Relaxed point defects in KNdTe2 (R-3m)

Each is one defect in a periodic cell, named by the atoms that it adds and removes. Nearby atoms may have rearranged, and its site needn't be the most stable one. Unless it was free, the lattice is the bulk crystal's, which may come from another functional.

One Te vacancy (K12Nd12Te23, charge +2), relaxed in r2SCAN+rVV10:
47
Lattice="-9.1663 2.6461 -8.1116 -2.2916 -9.2613 -8.1116 -11.4579 1.323 8.1116" pbc="T T T"
K -11.451 -6.609 -16.204
Nd -11.455 -3.68 -12.365
Te -6.932 -6.661 -10.406
Te -13.695 -2.693 -10.397
Te -9.235 -2.671 -10.403
K -18.324 -5.264 -8.126
K -4.606 -5.314 -8.124
K -11.44 -1.308 -8.101
K -6.909 -1.328 -8.122
K -13.837 -5.242 -8.035
K -9.084 -5.242 -8.034
Te -13.881 -0.074 -5.903
Te -9.164 -7.948 -5.837
Te -16.078 -3.971 -5.793
Te -11.466 -3.958 -5.838
Te -6.831 -3.942 -5.801
Te -4.517 -7.969 -5.742
Te -20.685 -4.002 -5.731
Te -9.165 0.078 -5.74
Nd -11.714 1.178 -4.262
Nd -6.627 1.183 -4.253
Nd -11.438 -6.603 -4.073
Nd -6.873 -6.611 -4.072
Nd -9.161 -2.645 -4.072
Nd -15.976 -6.613 -4.021
Nd -18.347 -2.653 -4.014
Nd -13.788 -2.696 -4.026
Nd -4.576 -2.644 -3.99
Nd -16.106 1.317 -4.026
Te -13.725 -5.296 -2.261
Te -9.162 -5.29 -2.31
Te -16.057 -1.329 -2.268
Te -11.441 -1.27 -2.325
Te -6.884 -1.255 -2.286
Te -2.273 -1.313 -2.26
Te -13.698 2.636 -2.324
Te -18.327 2.669 -2.259
K -6.933 -4.004 -0.05
K -13.705 0.024 -0.095
K -11.431 -3.974 -0.014
K -4.563 0.01 0.011
K -9.163 -0.104 0.075
Te -13.744 -2.51 2.211
Te -15.92 1.261 2.21
Te -9.187 -2.675 2.318
Te -11.448 1.328 2.27
Nd -11.426 -1.269 4.089

One Nd vacancy (K12Nd11Te24, charge -3), relaxed in r2SCAN+rVV10:
47
Lattice="-9.1663 2.6461 -8.1116 -2.2916 -9.2613 -8.1116 -11.4579 1.323 8.1116" pbc="T T T"
Nd -11.463 -3.964 -12.172
Te -11.467 -6.625 -10.399
Te -6.9 -6.62 -10.409
Te -13.722 -2.656 -10.405
Te -9.178 -2.676 -10.411
K -18.364 -5.274 -8.182
K -9.211 -5.324 -8.05
K -4.622 -5.284 -8.123
K -6.883 -1.367 -8.122
K -15.977 -1.294 -8.101
K -11.446 -1.285 -8.111
K -13.714 -5.318 -8.047
Te -9.063 -7.989 -5.883
Te -11.446 -3.861 -5.883
Te -4.554 -7.943 -5.825
Te -20.613 -3.97 -5.831
Te -16.057 -3.969 -5.848
Te -6.868 -3.971 -5.83
Te -13.754 -0.007 -5.785
Te -9.153 0.022 -5.822
Nd -15.925 -6.609 -4.068
Nd -6.988 -6.631 -4.052
Nd -13.689 -2.75 -4.061
Nd -9.232 -2.741 -4.052
Nd -4.581 -2.651 -4.059
Nd -11.465 1.315 -4.077
Nd -6.869 1.308 -4.058
Nd -16.097 1.418 -4.06
Nd -18.322 -2.646 -4.043
Te -16.032 -1.325 -2.335
Te -11.454 -1.308 -2.269
Te -6.861 -1.304 -2.293
Te -2.292 -1.33 -2.29
Te -13.729 2.635 -2.27
Te -13.848 -5.25 -2.24
Te -9.038 -5.221 -2.224
Te -18.339 2.531 -2.239
K -13.7 -7.916 -0.071
K -11.457 -4.013 -0.07
K -13.814 -0.04 -0.019
K -4.54 -0.017 0.003
K -9.167 0.036 0.063
Te -11.586 1.244 2.216
Te -13.758 -2.672 2.288
Te -9.168 -2.669 2.26
Te -16.068 1.324 2.289
Nd -11.387 -1.235 4.044

One Nd vacancy (K12Nd11Te24, charge -2, atomic moments summing to 0.6 μB), relaxed in r2SCAN+rVV10:
47
Lattice="-9.1663 2.6461 -8.1116 -2.2916 -9.2613 -8.1116 -11.4579 1.323 8.1116" pbc="T T T"
Nd -11.463 -3.963 -12.172
Te -11.456 -6.619 -10.396
Te -6.887 -6.616 -10.408
Te -13.713 -2.652 -10.395
Te -9.169 -2.665 -10.41
K -18.356 -5.269 -8.177
K -13.723 -5.322 -8.054
K -4.629 -5.29 -8.11
K -6.892 -1.372 -8.109
K -15.987 -1.3 -8.102
K -11.437 -1.283 -8.124
K -9.201 -5.317 -8.049
Te -9.069 -7.991 -5.858
Te -11.453 -3.87 -5.854
Te -4.567 -7.945 -5.823
Te -20.623 -3.974 -5.833
Te -16.055 -3.964 -5.847
Te -6.87 -3.972 -5.816
Te -13.736 -0.001 -5.809
Te -9.161 0.01 -5.82
Nd -15.959 -6.628 -4.109
Nd -13.709 -2.718 -4.058
Nd -4.581 -2.65 -4.058
Nd -18.331 -2.649 -4.056
Nd -11.456 1.319 -4.063
Nd -6.867 1.308 -4.057
Nd -16.077 1.386 -4.064
Nd -6.953 -6.61 -4.009
Nd -9.197 -2.724 -4.008
Te -13.842 -5.246 -2.262
Te -16.05 -1.331 -2.314
Te -11.46 -1.308 -2.269
Te -6.856 -1.3 -2.283
Te -2.289 -1.328 -2.302
Te -18.333 2.537 -2.268
Te -13.732 2.631 -2.271
Te -9.057 -5.233 -2.235
K -13.709 -7.921 -0.07
K -11.447 -4.008 -0.064
K -13.804 -0.034 -0.018
K -4.532 -0.011 -0.011
K -9.175 0.032 0.057
Te -11.569 1.254 2.224
Te -13.766 -2.678 2.276
Te -9.163 -2.669 2.259
Te -16.075 1.32 2.277
Nd -11.424 -1.255 3.999

One interstitial Te atom (K12Nd12Te25, charge -2), loosely relaxed in r2SCAN+rVV10:
49
Lattice="-9.1663 2.6461 -8.1116 -2.2916 -9.2613 -8.1116 -11.4579 1.323 8.1116" pbc="T T T"
K -11.443 -6.606 -16.163
Nd -11.473 -4.048 -11.899
Te -6.843 -6.617 -10.332
Te -13.759 -2.578 -10.335
Te -9.147 -2.62 -10.334
Te -11.615 -6.709 -10.208
K -18.374 -5.252 -8.093
K -9.174 -5.297 -8.075
K -4.589 -5.312 -8.126
K -13.816 -5.216 -8.072
K -11.442 -1.313 -8.059
K -6.896 -1.32 -8.126
K -15.993 -1.294 -8.042
Te -6.825 -3.938 -5.881
Te -4.568 -7.971 -5.764
Te -9.112 -7.896 -5.784
Te -16.085 -3.984 -5.826
Te -11.394 -3.941 -5.78
Te -13.767 -0.011 -5.782
Te -9.188 0.027 -5.768
Te -20.698 -4.012 -5.719
Nd -16.038 -6.735 -4.182
Nd -4.461 -2.575 -4.174
Nd -6.816 -6.537 -4.086
Nd -18.441 -2.71 -4.059
Nd -13.746 -2.716 -4.093
Nd -9.069 -2.633 -4.083
Nd -11.452 1.326 -4.058
Nd -16.101 1.361 -4.096
Nd -11.347 -6.552 -3.814
Nd -6.952 1.35 -3.789
Te -16.142 -1.382 -2.407
Te -11.376 -1.426 -2.353
Te -13.798 2.768 -2.356
Te -13.778 -5.285 -2.251
Te -9 -5.197 -2.208
Te -6.82 -1.365 -2.222
Te -18.338 2.614 -2.248
Te -2.278 -1.315 -2.123
K -13.773 -0.01 -0.79
K -11.443 -4.025 0.019
K -9.133 -0.097 0.039
K -4.565 0.007 0.057
Te -13.731 0.01 2.213
Te -13.765 -3.204 2.338
Te -9.203 -2.677 2.286
Te -16.533 1.588 2.338
Te -10.942 1.618 2.341
Nd -11.561 -1.26 3.93

One interstitial K atom (K13Nd12Te24, charge +1), relaxed in r2SCAN+rVV10:
49
Lattice="-9.1663 2.6461 -8.1116 -2.2916 -9.2613 -8.1116 -11.4579 1.323 8.1116" pbc="T T T"
K -11.443 -6.608 -16.204
Nd -11.477 -4.015 -12.129
Te -11.487 -6.632 -10.351
Te -6.901 -6.62 -10.421
Te -13.751 -2.67 -10.35
Te -9.181 -2.668 -10.421
K -4.585 -5.719 -8.174
K -7.243 -1.116 -8.174
K -18.345 -5.289 -8.096
K -13.736 -5.271 -8.085
K -9.151 -5.284 -8.126
K -16.05 -1.329 -8.077
K -11.476 -1.326 -8.096
Te -11.409 -3.967 -5.85
Te -4.597 -7.992 -5.771
Te -9.142 -7.899 -5.849
Te -20.67 -3.994 -5.829
Te -16.047 -3.994 -5.844
Te -6.889 -3.975 -5.766
Te -13.741 0.004 -5.837
Te -9.219 0.016 -5.768
Nd -18.374 -2.669 -4.121
Nd -13.717 -2.673 -4.126
Nd -16.048 1.363 -4.125
Nd -16.014 -6.594 -4.041
Nd -11.401 -6.582 -4.047
Nd -6.879 -6.622 -4.026
Nd -9.175 -2.646 -4.024
Nd -11.493 1.303 -4.01
Nd -6.925 1.33 -4.016
Nd -4.575 -2.642 -3.849
Te -16.044 -1.328 -2.509
Te -13.708 -5.284 -2.302
Te -9.145 -5.28 -2.255
Te -11.463 -1.366 -2.28
Te -18.304 2.679 -2.301
Te -13.788 2.665 -2.28
Te -6.897 -1.314 -2.237
Te -2.25 -1.298 -2.236
K -11.461 -3.982 0.014
K -9.145 0.003 0.026
K -4.596 -0.016 0.015
K -13.372 0.222 -0.04
K -16.023 -1.316 0.598
Te -9.193 -2.635 2.267
Te -11.399 1.358 2.345
Te -13.723 -2.671 2.359
Te -16.05 1.356 2.362
Nd -11.427 -1.31 4.072

One interstitial Nd atom (K12Nd13Te24, charge +3), loosely relaxed in r2SCAN+rVV10:
49
Lattice="-9.1663 2.6461 -8.1116 -2.2916 -9.2613 -8.1116 -11.4579 1.323 8.1116" pbc="T T T"
Nd -11.502 -4.087 -12.138
Te -6.93 -6.696 -10.478
Te -9.262 -2.654 -10.475
Te -11.519 -6.652 -10.362
Te -13.752 -2.699 -10.371
K -4.615 -5.878 -8.273
K -7.397 -1.057 -8.27
K -9.175 -5.297 -8.173
K -22.874 -5.27 -8.084
K -13.748 -5.25 -8.064
K -18.327 -5.232 -8.12
K -16.068 -1.339 -8.065
K -11.516 -1.318 -8.085
Te -9.126 -7.909 -5.861
Te -11.411 -3.946 -5.858
Te -6.817 -3.934 -5.857
Te -4.604 -8.014 -5.787
Te -20.651 -3.982 -5.826
Te -16.056 -3.959 -5.779
Te -13.802 -0.028 -5.788
Te -9.245 0.019 -5.786
Nd -11.358 -6.558 -4.076
Nd -18.417 -2.696 -4.067
Nd -13.686 -2.687 -4.101
Nd -16.046 1.398 -4.1
Nd -6.874 -6.671 -4.038
Nd -15.947 -6.569 -4.037
Nd -9.214 -2.617 -4.036
Nd -11.525 1.285 -4.035
Nd -7 1.345 -4.029
Nd -4.557 -2.629 -3.653
Te -13.669 -5.298 -2.312
Te -9.097 -5.252 -2.312
Te -11.431 -1.374 -2.286
Te -6.924 -1.299 -2.258
Te -18.297 2.717 -2.311
Te -13.781 2.693 -2.286
Te -16.045 -1.329 -2.245
Te -2.207 -1.276 -2.232
K -13.226 0.302 -0.112
K -11.404 -3.993 -0.008
K -4.607 -0.054 0.026
K -9.131 -0.02 0.049
Nd -16.015 -1.31 0.798
Te -9.165 -2.666 2.336
Te -13.776 -2.635 2.268
Te -16.045 1.295 2.267
Te -11.376 1.37 2.346
Nd -11.37 -1.265 4.075

One interstitial Nd atom (K12Nd13Te24, charge +2, atomic moments summing to 0.5 μB), loosely relaxed in r2SCAN+rVV10:
49
Lattice="-9.1663 2.6461 -8.1116 -2.2916 -9.2613 -8.1116 -11.4579 1.323 8.1116" pbc="T T T"
Nd -11.513 -4.057 -12.141
Te -6.928 -6.685 -10.466
Te -9.25 -2.659 -10.463
Te -11.517 -6.651 -10.366
Te -13.765 -2.702 -10.351
K -4.612 -5.859 -8.267
K -7.376 -1.064 -8.267
K -9.186 -5.305 -8.172
K -22.871 -5.267 -8.083
K -18.331 -5.23 -8.118
K -13.742 -5.247 -8.069
K -16.047 -1.327 -8.077
K -11.537 -1.307 -8.107
Te -6.87 -3.963 -5.867
Te -11.418 -3.934 -5.851
Te -4.609 -8.015 -5.796
Te -9.116 -7.919 -5.849
Te -20.647 -3.98 -5.81
Te -16.048 -3.956 -5.783
Te -13.79 -0.022 -5.788
Te -9.249 0.017 -5.8
Nd -11.362 -6.559 -4.081
Nd -18.402 -2.689 -4.061
Nd -13.704 -2.679 -4.085
Nd -16.048 1.378 -4.085
Nd -6.857 -6.651 -4.03
Nd -15.967 -6.587 -4.045
Nd -9.19 -2.611 -4.031
Nd -11.513 1.292 -4.033
Nd -6.981 1.318 -4.031
Nd -4.548 -2.627 -3.762
Te -13.676 -5.304 -2.315
Te -9.108 -5.257 -2.304
Te -11.431 -1.368 -2.286
Te -18.306 2.715 -2.314
Te -13.775 2.691 -2.286
Te -16.033 -1.321 -2.227
Te -6.929 -1.309 -2.239
Te -2.197 -1.269 -2.237
K -13.249 0.29 -0.109
K -11.405 -3.998 -0.006
K -4.608 -0.075 0.007
K -9.123 -0.018 0.045
Nd -16.021 -1.314 0.868
Te -13.737 -2.672 2.268
Te -9.161 -2.663 2.332
Te -16.06 1.346 2.265
Te -11.377 1.369 2.332
Nd -11.397 -1.273 4.069

Te in place of one K atom (K11Nd12Te25, charge +1), relaxed in r2SCAN+rVV10:
48
Lattice="-9.1663 2.6461 -8.1116 -2.2916 -9.2613 -8.1116 -11.4579 1.323 8.1116" pbc="T T T"
Nd -11.372 -3.963 -12.155
Te -11.465 -6.611 -10.378
Te -6.923 -6.612 -10.37
Te -13.71 -2.641 -10.426
Te -9.123 -2.643 -10.395
Te -3.448 -8.629 -8.723
K -18.39 -5.32 -8.104
K -13.754 -5.304 -8.099
K -9.207 -5.275 -8.107
K -4.623 -5.242 -8.097
K -15.996 -1.395 -8.145
K -11.397 -1.405 -8.058
Te -9.08 -7.977 -5.874
Te -13.721 -0.002 -5.85
Te -4.525 -7.964 -5.802
Te -20.634 -3.988 -5.831
Te -16.033 -4.031 -5.788
Te -6.918 -3.968 -5.838
Te -9.183 -0.006 -5.807
Te -11.521 -4.01 -5.742
Nd -11.339 -6.739 -4.132
Nd -18.342 -2.687 -4.061
Nd -4.703 -2.685 -4.114
Nd -13.802 -2.541 -4.109
Nd -6.918 1.328 -4.072
Nd -16.094 -6.603 -3.975
Nd -6.875 -6.61 -4.031
Nd -9.21 -2.64 -4.028
Nd -16.002 1.313 -4.027
Nd -11.412 1.274 -4.028
Te -13.604 -5.342 -2.27
Te -9.148 -5.327 -2.292
Te -2.144 -1.485 -2.284
Te -16.04 -1.327 -2.264
Te -6.88 -1.346 -2.276
Te -18.321 2.625 -2.318
Te -13.716 2.656 -2.298
Te -11.51 -1.368 -2.247
K -13.756 0.027 0.028
K -9.182 -0.008 -0.006
K -4.608 -0.031 -0.046
K -18.357 0.083 0.015
K -11.417 -4.007 0.057
Te -9.053 -2.704 2.236
Te -13.744 -2.607 2.335
Te -16.019 1.323 2.343
Te -11.479 1.326 2.333
Nd -11.285 -1.394 3.941

Te in place of one K atom (K11Nd12Te25, charge +3), relaxed in r2SCAN+rVV10:
48
Lattice="-9.1663 2.6461 -8.1116 -2.2916 -9.2613 -8.1116 -11.4579 1.323 8.1116" pbc="T T T"
Nd -11.446 -3.953 -12.217
Te -11.448 -6.609 -10.471
Te -6.933 -6.58 -10.452
Te -13.769 -2.704 -10.475
Te -9.161 -2.716 -10.452
K -18.207 -5.308 -8.089
K -13.73 -5.328 -8.114
K -9.208 -5.317 -8.123
K -4.626 -5.226 -8.114
K -11.506 -1.443 -8.138
K -6.835 -1.391 -8.113
Te -4.401 -8.041 -6.132
Te -20.805 -4.076 -6.136
Te -9.162 0.202 -6.124
Te -9.222 -7.963 -5.769
Te -11.507 -4.011 -5.769
Te -6.886 -3.976 -5.829
Te -13.771 -0.01 -5.799
Te -15.979 -3.985 -5.75
Nd -6.947 -6.603 -4.066
Nd -9.195 -2.705 -4.071
Nd -4.661 -2.689 -4.066
Nd -11.419 1.342 -4.096
Nd -6.858 1.322 -4.105
Nd -16.063 -6.623 -4.009
Nd -11.495 -6.64 -4.018
Nd -18.253 -2.603 -4.047
Nd -13.722 -2.581 -4.049
Nd -15.978 1.316 -4.041
Te -6.935 -1.313 -2.361
Te -9.151 -5.281 -2.314
Te -16.028 -1.319 -2.285
Te -11.415 -1.287 -2.343
Te -13.693 2.669 -2.347
Te -13.756 -5.504 -1.982
Te -2.115 -1.225 -1.982
Te -18.508 2.742 -1.992
Te -13.751 -7.932 -0.005
K -6.875 -3.971 -0.002
K -11.409 -3.852 0.025
K -13.708 0.025 0.009
K -9.187 0.032 -0.002
K -4.71 0.014 -0.028
Te -13.757 -2.58 2.336
Te -15.986 1.285 2.336
Te -9.145 -2.59 2.359
Te -11.468 1.315 2.357
Nd -11.47 -1.342 4.101

Te in place of one K atom (K11Nd12Te25, charge -1), loosely relaxed in r2SCAN+rVV10:
48
Lattice="-9.1663 2.6461 -8.1116 -2.2916 -9.2613 -8.1116 -11.4579 1.323 8.1116" pbc="T T T"
Nd -11.491 -4.021 -12.251
Te -6.891 -6.673 -10.411
Te -11.486 -6.639 -10.384
Te -13.722 -2.696 -10.381
Te -9.204 -2.72 -10.427
K -4.497 -5.433 -8.095
K -18.516 -5.302 -8.137
K -13.745 -5.333 -8.081
K -9.184 -5.34 -8.105
K -16.017 -1.378 -8.102
K -6.973 -1.395 -8.125
K -11.408 -1.308 -8.113
Te -16.078 -4.011 -5.861
Te -13.752 0.026 -5.88
Te -4.66 -7.98 -5.777
Te -9.231 -7.924 -5.757
Te -11.462 -4.046 -5.788
Te -6.881 -4.025 -5.835
Te -9.186 -0.008 -5.802
Te -20.566 -4.094 -5.671
Nd -16.181 -6.757 -4.195
Nd -13.754 -2.573 -4.173
Nd -9.184 -2.671 -4.089
Nd -11.461 1.334 -4.065
Nd -6.894 -6.645 -4.025
Nd -18.297 -2.666 -4.013
Nd -4.587 -2.711 -4.037
Nd -6.929 1.209 -3.99
Nd -16.032 1.326 -4.042
Nd -11.52 -6.677 -3.79
Te -14.014 -5.23 -2.564
Te -9.145 -5.276 -2.252
Te -16.017 -1.36 -2.272
Te -11.492 -1.315 -2.326
Te -2.301 -1.337 -2.319
Te -18.339 2.453 -2.304
Te -6.886 -1.407 -2.236
Te -13.766 2.628 -2.235
Te -12.946 -6.468 -0.191
K -11.302 -3.71 0.026
K -13.765 -0.015 0.003
K -9.16 -0.006 0.026
K -4.553 0.009 -0.003
Te -16.167 1.222 2.22
Te -13.761 -2.662 2.277
Te -9.114 -2.677 2.309
Te -11.44 1.275 2.31
Nd -11.471 -1.363 4.067

Te in place of one K atom (K11Nd12Te25, charge -3), loosely relaxed in r2SCAN+rVV10:
48
Lattice="-9.1663 2.6461 -8.1116 -2.2916 -9.2613 -8.1116 -11.4579 1.323 8.1116" pbc="T T T"
Nd -11.473 -3.968 -12.136
Te -11.445 -6.632 -10.356
Te -6.934 -6.591 -10.37
Te -9.124 -2.659 -10.381
Te -13.763 -2.646 -10.348
Te -3.46 -8.673 -8.848
K -4.531 -5.431 -8.135
K -18.434 -5.312 -8.092
K -13.779 -5.309 -8.092
K -9.19 -5.306 -8.127
K -15.996 -1.375 -8.082
K -11.375 -1.286 -8.064
Te -9.113 -7.956 -5.87
Te -6.946 -4.044 -5.895
Te -11.429 -3.941 -5.921
Te -13.694 0.078 -5.877
Te -16.047 -4.078 -5.752
Te -20.649 -3.988 -5.791
Te -9.148 0.012 -5.782
Te -4.61 -7.906 -5.6
Nd -4.667 -2.688 -4.188
Nd -13.782 -2.585 -4.151
Nd -11.398 -6.601 -4.1
Nd -18.331 -2.699 -4.065
Nd -16.046 1.327 -4.051
Nd -6.863 1.317 -4.059
Nd -6.867 -6.613 -4.011
Nd -9.197 -2.636 -4.049
Nd -11.451 1.334 -4.035
Nd -15.862 -6.735 -3.62
Te -2.394 -1.782 -2.477
Te -13.418 -5.006 -2.43
Te -18.345 2.649 -2.367
Te -6.88 -1.356 -2.275
Te -16.048 -1.327 -2.272
Te -11.465 -1.297 -2.259
Te -9.146 -5.291 -2.247
Te -13.792 2.61 -2.231
K -11.419 -4.022 0.043
K -13.751 -0.013 0.039
K -9.163 -0.013 0.014
K -4.468 0.009 -0.032
K -18.335 0.088 0.015
Te -13.755 -2.736 2.195
Te -9.122 -2.697 2.242
Te -11.466 1.323 2.336
Te -15.964 1.362 2.37
Nd -11.449 -1.39 4.001

Te in place of one K atom (K11Nd12Te25, charge +2, atomic moments summing to 0.6 μB), relaxed in r2SCAN+rVV10:
48
Lattice="-9.1663 2.6461 -8.1116 -2.2916 -9.2613 -8.1116 -11.4579 1.323 8.1116" pbc="T T T"
Nd -11.448 -3.993 -12.21
Te -6.923 -6.571 -10.461
Te -13.746 -2.709 -10.456
Te -9.173 -2.686 -10.454
Te -11.445 -6.618 -10.43
K -18.244 -5.337 -8.1
K -13.734 -5.308 -8.115
K -9.182 -5.291 -8.124
K -11.471 -1.341 -8.129
K -6.878 -1.34 -8.095
Te -4.388 -8.101 -6.081
Te -20.82 -4.157 -6.1
Te -9.163 -0.047 -5.854
Te -9.215 -7.942 -5.781
Te -11.474 -3.953 -5.828
Te -6.847 -3.994 -5.818
Te -16.04 -3.939 -5.827
Te -13.77 0.025 -5.817
Nd -16.043 -6.553 -4.063
Nd -11.503 -6.563 -4.065
Nd -6.933 -6.612 -4.055
Nd -4.633 -2.698 -4.054
Nd -18.28 -2.592 -4.057
Nd -13.737 -2.622 -4.067
Nd -15.971 1.312 -4.068
Nd -6.875 1.257 -4.053
Nd -9.177 -2.675 -4.045
Nd -11.413 1.271 -4.049
Te -9.143 -5.325 -2.3
Te -13.756 -5.247 -2.261
Te -6.876 -1.354 -2.286
Te -16.067 -1.298 -2.295
Te -11.443 -1.342 -2.286
Te -13.704 2.646 -2.331
Te -2.109 -1.144 -2.025
Te -18.545 2.813 -2.019
K -16.041 -3.957 -0.019
K -11.443 -3.954 0.014
K -6.876 -3.97 -0.002
K -13.734 -0.004 0.01
K -9.183 0.015 0
K -4.672 0.043 -0.014
Te -13.745 -2.611 2.337
Te -9.169 -2.583 2.344
Te -15.996 1.277 2.344
Te -11.47 1.324 2.315
Nd -11.475 -1.302 4.094
Te -11.456 1.319 8.106

Te in place of one Nd atom (K12Nd11Te25, charge -1), relaxed in r2SCAN+rVV10:
48
Lattice="-9.1663 2.6461 -8.1116 -2.2916 -9.2613 -8.1116 -11.4579 1.323 8.1116" pbc="T T T"
Nd -11.442 -3.966 -12.17
Te -11.469 -6.607 -10.395
Te -6.994 -6.59 -10.382
Te -13.755 -2.67 -10.425
Te -9.149 -2.634 -10.387
K -18.307 -5.309 -8.129
K -13.765 -5.288 -8.09
K -11.442 -1.418 -8.109
K -9.242 -5.32 -8.016
K -4.824 -5.166 -8.001
Te -8.746 -8.141 -6.115
Te -4.457 -7.962 -5.859
Te -13.675 -0.112 -5.856
Te -20.607 -3.977 -5.836
Te -16.057 -3.952 -5.817
Te -6.939 -3.909 -5.78
Te -9.18 -0.015 -5.843
Te -11.545 -4.076 -5.636
Nd -6.859 -6.702 -4.19
Nd -15.962 1.35 -4.231
Nd -18.336 -2.633 -4.051
Nd -4.584 -2.647 -4.056
Nd -11.444 1.314 -4.073
Nd -6.887 1.315 -4.061
Te -11.441 -6.659 -4.006
Nd -9.221 -2.653 -4.014
Nd -16.045 -6.527 -3.938
Nd -13.83 -2.654 -3.91
Te -9.203 -5.398 -2.398
Te -18.242 2.688 -2.434
Te -2.222 -1.385 -2.338
Te -6.876 -1.332 -2.281
Te -16.115 -1.189 -2.276
Te -13.733 2.633 -2.315
Te -11.447 -1.282 -2.228
Te -14.172 -5.054 -2.026
K -13.665 -7.89 -0.117
K -11.517 -4.035 -0.079
K -4.344 -0.123 -0.129
K -6.89 -3.997 -0.039
K -13.73 0.03 0.031
K -18.345 0.07 0.012
K -9.106 0.071 0.066
Te -9.177 -2.68 2.211
Te -13.753 -2.645 2.271
Te -16.029 1.343 2.31
Te -11.404 1.417 2.414
Nd -11.413 -1.33 4

Te in place of one Nd atom (K12Nd11Te25, charge -3), relaxed in r2SCAN+rVV10:
48
Lattice="-9.1663 2.6461 -8.1116 -2.2916 -9.2613 -8.1116 -11.4579 1.323 8.1116" pbc="T T T"
Nd -11.438 -3.937 -12.178
Te -11.437 -6.588 -10.391
Te -6.848 -6.614 -10.448
Te -9.146 -2.657 -10.41
Te -13.688 -2.611 -10.405
K -9.185 -5.274 -8.067
K -18.229 -5.233 -8.084
K -13.692 -5.172 -8.129
K -4.71 -5.237 -8.074
K -15.958 -1.273 -8.096
K -11.425 -1.278 -8.085
K -6.909 -1.516 -7.975
Te -8.906 -7.93 -5.967
Te -4.519 -7.92 -5.815
Te -20.614 -3.962 -5.847
Te -6.874 -3.975 -5.753
Te -16.003 -3.947 -5.826
Te -11.448 -3.865 -5.846
Te -9.147 0.03 -5.802
Te -13.755 0.055 -5.778
Nd -13.7 -2.669 -4.053
Nd -18.323 -2.645 -4.088
Nd -6.848 1.324 -4.056
Nd -11.442 1.353 -4.058
Nd -16.136 1.502 -4.126
Nd -15.797 -6.608 -4.022
Nd -6.938 -6.621 -4.015
Nd -9.241 -2.733 -4.01
Nd -4.573 -2.609 -4.037
Te -16.114 -1.285 -2.402
Te -11.445 -1.266 -2.252
Te -6.863 -1.279 -2.272
Te -2.269 -1.332 -2.275
Te -13.735 2.638 -2.286
Te -9.035 -5.236 -2.205
Te -13.911 -5.054 -2.122
Te -18.159 2.333 -1.875
K -14.009 -0.14 -0.159
K -13.679 -7.869 -0.087
K -11.438 -3.975 -0.056
K -4.47 -0.004 -0.038
K -9.135 0.097 0.091
Te -11.883 1.307 1.794
Te -9.164 -2.656 2.229
Te -13.774 -2.646 2.276
Te -16.033 1.342 2.328
Nd -11.404 -1.259 4.025
Te -9.98 1.345 4.025

Te in place of one Nd atom (K12Nd11Te25, charge -2, atomic moments summing to 0.6 μB), relaxed in r2SCAN+rVV10:
48
Lattice="-9.1663 2.6461 -8.1116 -2.2916 -9.2613 -8.1116 -11.4579 1.323 8.1116" pbc="T T T"
Nd -11.441 -3.927 -12.187
Te -11.425 -6.578 -10.4
Te -6.866 -6.585 -10.434
Te -13.703 -2.615 -10.419
Te -9.146 -2.63 -10.428
K -18.253 -5.24 -8.117
K -13.692 -5.164 -8.137
K -11.404 -1.312 -8.109
K -9.186 -5.306 -8.047
K -4.668 -5.263 -8.047
K -6.908 -1.512 -7.994
Te -9.057 -7.976 -5.853
Te -20.61 -3.953 -5.857
Te -4.538 -7.925 -5.816
Te -6.874 -3.997 -5.77
Te -16.025 -3.946 -5.837
Te -11.445 -3.9 -5.842
Te -13.683 0.03 -5.844
Te -9.134 0.018 -5.813
Nd -18.327 -2.625 -4.096
Nd -13.675 -2.648 -4.123
Nd -4.585 -2.629 -4.05
Nd -6.851 1.328 -4.068
Nd -15.976 1.373 -4.136
Nd -11.401 1.351 -4.058
Nd -15.93 -6.615 -4.038
Nd -6.962 -6.635 -4.013
Nd -9.228 -2.74 -4.022
Te -12.416 -7.625 -3.852
Te -16.067 -1.344 -2.355
Te -11.449 -1.281 -2.271
Te -6.858 -1.283 -2.297
Te -2.314 -1.321 -2.264
Te -13.692 2.623 -2.272
Te -9.064 -5.247 -2.218
Te -13.898 -5.108 -2.183
Te -18.132 2.316 -2.004
K -13.946 -0.112 -0.131
K -13.701 -7.923 -0.047
K -11.418 -3.959 -0.042
K -6.822 -3.915 -0.008
K -4.542 0.038 -0.008
K -9.119 0.059 0.019
Te -11.784 1.318 1.873
Te -13.734 -2.617 2.289
Te -9.161 -2.596 2.269
Te -16.039 1.337 2.293
Nd -11.407 -1.194 4.068

K in place of one Te atom (K13Nd12Te23, charge +1), relaxed in r2SCAN+rVV10:
48
Lattice="-9.1663 2.6461 -8.1116 -2.2916 -9.2613 -8.1116 -11.4579 1.323 8.1116" pbc="T T T"
Nd -11.468 -3.863 -12.47
Te -6.959 -6.649 -10.4
Te -13.678 -2.782 -10.407
Te -9.296 -2.735 -10.396
K -11.438 -5.91 -9.229
K -18.329 -5.323 -8.151
K -11.492 -1.314 -8.138
K -14.223 -5.162 -7.927
K -8.699 -5.136 -7.899
Te -11.472 -4.031 -5.957
Te -9.181 -7.931 -5.898
Te -4.608 -7.941 -5.923
Te -20.607 -3.979 -5.862
Te -13.766 -0.024 -5.868
Te -9.158 -0.035 -5.893
Te -16.16 -3.925 -5.733
Te -6.726 -3.91 -5.737
Nd -11.458 1.301 -4.208
Nd -6.851 1.284 -4.19
Nd -11.458 -6.627 -4.085
Nd -6.859 -6.627 -4.075
Nd -9.159 -2.671 -4.093
Nd -13.752 -2.646 -4.08
Nd -16.028 1.315 -4.091
Nd -16.052 -6.615 -4.03
Nd -18.389 -2.634 -3.981
Nd -4.513 -2.617 -3.977
Te -11.432 -1.292 -2.356
Te -13.731 -5.286 -2.314
Te -9.159 -5.309 -2.33
Te -16.029 -1.312 -2.301
Te -6.923 -1.304 -2.305
Te -2.246 -1.302 -2.25
Te -18.314 2.635 -2.32
Te -13.676 2.628 -2.339
K -16.025 -3.953 -0.059
K -11.436 -3.944 -0.056
K -13.735 0.023 -0.069
K -13.707 -7.938 -0.035
K -6.877 -3.979 -0.045
K -18.319 -0.012 -0.041
K -4.62 -0.03 -0.035
K -9.187 -0.22 0.052
Te -13.757 -2.543 2.226
Te -11.465 1.334 2.242
Te -9.183 -2.69 2.319
Te -16.017 1.282 2.282
Nd -11.451 -1.316 4.062
